Relaxed structures from a DFT study of HI adsorbed on Al/Sc-terminated Al3Sc(111)

They can include metastable forms and reference structures, such as a clean host or a free molecule. Learned potentials proposed many of the starting structures, and made any amorphous part.

A slab (Al48HISc16), relaxed in rev-vdW-DF2 with the first 32 atoms held:
66
Lattice="11.5808 0 0 -5.7904 10.0292 0 0 0 25" pbc="T T F"
Sc 0 0 6
Al 2.895 0 6
Sc 5.79 0 6
Al 8.686 0 6
Al -1.448 2.507 6
Al 1.448 2.507 6
Al 4.343 2.507 6
Al 7.238 2.507 6
Sc -2.895 5.015 6
Al 0 5.015 6
Sc 2.895 5.015 6
Al 5.79 5.015 6
Al -4.343 7.522 6
Al -1.448 7.522 6
Al 1.448 7.522 6
Al 4.343 7.522 6
Al 1.448 0.836 8.364
Al 4.343 0.836 8.364
Al 7.238 0.836 8.364
Al 10.133 0.836 8.364
Sc 0 3.343 8.364
Al 2.895 3.343 8.364
Sc 5.79 3.343 8.364
Al 8.686 3.343 8.364
Al -1.448 5.85 8.364
Al 1.448 5.85 8.364
Al 4.343 5.85 8.364
Al 7.238 5.85 8.364
Sc -2.895 8.358 8.364
Al 0 8.358 8.364
Sc 2.895 8.358 8.364
Al 5.79 8.358 8.364
Sc 2.89 1.671 10.716
Sc 8.684 1.676 10.712
Sc -0.008 6.685 10.715
Sc 5.784 6.689 10.721
Al -0.004 1.708 10.77
Al 5.791 1.698 10.783
Al -1.43 4.167 10.765
Al 1.411 4.161 10.77
Al 4.36 4.17 10.762
Al 7.203 4.165 10.773
Al -2.901 6.723 10.774
Al 2.889 6.726 10.773
Al -4.325 9.18 10.766
Al -1.471 9.182 10.783
Al 1.456 9.189 10.774
Al 4.308 9.179 10.771
Sc 5.782 0.005 13.138
Sc 11.575 0.002 13.057
Sc 2.889 5.019 13.057
Sc 8.682 5.015 13.058
Al -1.434 2.528 13.24
Al 7.233 2.521 13.248
Al 4.352 2.559 13.184
Al -0.014 4.989 13.243
Al 5.785 4.99 13.247
Al -4.33 7.536 13.249
Al -1.472 7.523 13.243
Al 1.471 7.529 13.202
Al -2.923 9.992 13.212
Al 2.9 10.007 13.21
Al 1.427 2.516 13.259
Al 4.322 7.535 13.261
I 6.091 0.34 16.133
H -0.72 9.374 16.992

A slab (Al48HISc16), relaxed in rev-vdW-DF2 with the first 32 atoms held:
66
Lattice="11.5808 0 0 -5.7904 10.0292 0 0 0 25" pbc="T T F"
Sc 0 0 6
Al 2.895 0 6
Sc 5.79 0 6
Al 8.686 0 6
Al -1.448 2.507 6
Al 1.448 2.507 6
Al 4.343 2.507 6
Al 7.238 2.507 6
Sc -2.895 5.015 6
Al 0 5.015 6
Sc 2.895 5.015 6
Al 5.79 5.015 6
Al -4.343 7.522 6
Al -1.448 7.522 6
Al 1.448 7.522 6
Al 4.343 7.522 6
Al 1.448 0.836 8.364
Al 4.343 0.836 8.364
Al 7.238 0.836 8.364
Al 10.133 0.836 8.364
Sc 0 3.343 8.364
Al 2.895 3.343 8.364
Sc 5.79 3.343 8.364
Al 8.686 3.343 8.364
Al -1.448 5.85 8.364
Al 1.448 5.85 8.364
Al 4.343 5.85 8.364
Al 7.238 5.85 8.364
Sc -2.895 8.358 8.364
Al 0 8.358 8.364
Sc 2.895 8.358 8.364
Al 5.79 8.358 8.364
Sc 2.89 1.671 10.713
Sc 8.68 1.676 10.721
Sc -0.003 6.691 10.716
Sc 5.787 6.693 10.715
Al -0.006 1.709 10.773
Al 5.786 1.708 10.771
Al -1.431 4.168 10.762
Al 1.426 4.166 10.783
Al 4.351 4.173 10.773
Al 7.201 4.164 10.773
Al -2.899 6.726 10.77
Al 2.893 6.712 10.783
Al -4.323 9.184 10.765
Al -1.482 9.179 10.77
Al 1.469 9.185 10.765
Al 4.308 9.18 10.774
Sc -0.002 0.003 13.058
Sc 5.786 0.004 13.057
Sc 2.889 5.019 13.137
Sc 8.68 5.017 13.057
Al -1.428 2.525 13.247
Al 1.435 2.505 13.25
Al 4.365 2.514 13.209
Al -0.038 4.981 13.184
Al 5.797 4.99 13.202
Al -4.327 7.547 13.243
Al 4.33 7.543 13.243
Al 1.466 7.564 13.21
Al -2.906 10.007 13.24
Al 2.889 10.011 13.248
Al 7.217 2.518 13.262
Al -1.466 7.535 13.26
I 2.749 4.586 16.132
H 3.118 5.963 16.992

A slab (Al48HISc16), relaxed in rev-vdW-DF2 with the first 32 atoms held:
66
Lattice="11.5808 0 0 -5.7904 10.0292 0 0 0 25" pbc="T T F"
Sc 0 0 6
Al 2.895 0 6
Sc 5.79 0 6
Al 8.686 0 6
Al -1.448 2.507 6
Al 1.448 2.507 6
Al 4.343 2.507 6
Al 7.238 2.507 6
Sc -2.895 5.015 6
Al 0 5.015 6
Sc 2.895 5.015 6
Al 5.79 5.015 6
Al -4.343 7.522 6
Al -1.448 7.522 6
Al 1.448 7.522 6
Al 4.343 7.522 6
Al 1.448 0.836 8.364
Al 4.343 0.836 8.364
Al 7.238 0.836 8.364
Al 10.133 0.836 8.364
Sc 0 3.343 8.364
Al 2.895 3.343 8.364
Sc 5.79 3.343 8.364
Al 8.686 3.343 8.364
Al -1.448 5.85 8.364
Al 1.448 5.85 8.364
Al 4.343 5.85 8.364
Al 7.238 5.85 8.364
Sc -2.895 8.358 8.364
Al 0 8.358 8.364
Sc 2.895 8.358 8.364
Al 5.79 8.358 8.364
Sc 2.888 1.671 10.715
Sc 8.678 1.674 10.721
Sc -0.005 6.686 10.716
Sc 5.789 6.691 10.713
Al -0.006 1.708 10.774
Al 5.784 1.711 10.773
Al -1.43 4.165 10.766
Al 1.424 4.167 10.782
Al 4.352 4.174 10.773
Al 7.204 4.164 10.77
Al -2.899 6.723 10.77
Al 2.896 6.712 10.783
Al -4.325 9.181 10.765
Al -1.484 9.176 10.77
Al 1.465 9.185 10.762
Al 4.308 9.179 10.773
Sc 5.785 0.004 13.056
Sc 11.577 0 13.058
Sc 2.887 5.017 13.137
Sc 8.68 5.016 13.057
Al -1.436 2.521 13.248
Al 1.423 2.508 13.242
Al 4.367 2.513 13.202
Al -0.028 4.977 13.211
Al 5.796 4.993 13.209
Al -4.329 7.542 13.241
Al 1.457 7.571 13.184
Al -2.908 10.003 13.243
Al 2.89 10.004 13.247
Al 7.217 2.52 13.262
Al -1.468 7.53 13.26
Al 4.338 7.533 13.252
I 3.202 5.353 16.132
H 2.201 4.341 16.995

A slab (Al48HISc16), relaxed in rev-vdW-DF2 with the first 32 atoms held:
66
Lattice="11.5808 0 0 -5.7904 10.0292 0 0 0 25" pbc="T T F"
Sc 0 0 6
Al 2.895 0 6
Sc 5.79 0 6
Al 8.686 0 6
Al -1.448 2.507 6
Al 1.448 2.507 6
Al 4.343 2.507 6
Al 7.238 2.507 6
Sc -2.895 5.015 6
Al 0 5.015 6
Sc 2.895 5.015 6
Al 5.79 5.015 6
Al -4.343 7.522 6
Al -1.448 7.522 6
Al 1.448 7.522 6
Al 4.343 7.522 6
Al 1.448 0.836 8.364
Al 4.343 0.836 8.364
Al 7.238 0.836 8.364
Al 10.133 0.836 8.364
Sc 0 3.343 8.364
Al 2.895 3.343 8.364
Sc 5.79 3.343 8.364
Al 8.686 3.343 8.364
Al -1.448 5.85 8.364
Al 1.448 5.85 8.364
Al 4.343 5.85 8.364
Al 7.238 5.85 8.364
Sc -2.895 8.358 8.364
Al 0 8.358 8.364
Sc 2.895 8.358 8.364
Al 5.79 8.358 8.364
Sc 2.892 1.678 10.715
Sc 8.683 1.676 10.716
Sc -0.006 6.691 10.721
Sc 5.785 6.685 10.713
Al -0.002 1.698 10.783
Al 5.787 1.711 10.77
Al -1.426 4.17 10.766
Al 1.413 4.166 10.774
Al 4.362 4.169 10.765
Al 7.205 4.164 10.77
Al -2.9 6.723 10.771
Al 2.89 6.724 10.773
Al -4.335 9.188 10.774
Al -1.484 9.179 10.773
Al 1.464 9.183 10.762
Al 4.321 9.18 10.783
Sc 5.785 0.002 13.056
Sc 11.575 0.005 13.138
Sc 2.894 5.018 13.058
Sc 8.681 5.019 13.057
Al -1.43 2.549 13.212
Al 1.435 2.529 13.242
Al 4.359 2.532 13.243
Al -0.006 4.997 13.248
Al 5.78 4.993 13.24
Al -4.322 7.528 13.209
Al 1.467 7.539 13.247
Al -2.888 10.004 13.202
Al 2.858 9.996 13.185
Al 7.22 2.521 13.259
Al -1.469 7.533 13.261
Al 4.331 7.521 13.251
I 5.657 9.593 16.133
H 0.231 0.94 16.998
